Relaxed crystal structures

Co3Be5 (Cmmm), relaxed in r2SCAN:
{"group": "Cmmm", "cell": {"a": 5.233, "b": 7.046, "c": 3.598}, "sites": [["Co", "2a", 0, 0, 0], ["Co", "4j", 0, 0.2676, 0.5], ["Be", "2b", 0.5, 0, 0], ["Be", "4e", 0.25, 0.25, 0], ["Be", "4h", 0.2248, 0, 0.5]]}

Co3Be5 (Im-3m), relaxed in r2SCAN:
{"group": "Im-3m", "cell": {"a": 5.104}, "sites": [["Co", "6b", 0, 0.5, 0.5], ["Be", "2a", 0, 0, 0], ["Be", "8c", 0.25, 0.25, 0.25]]}
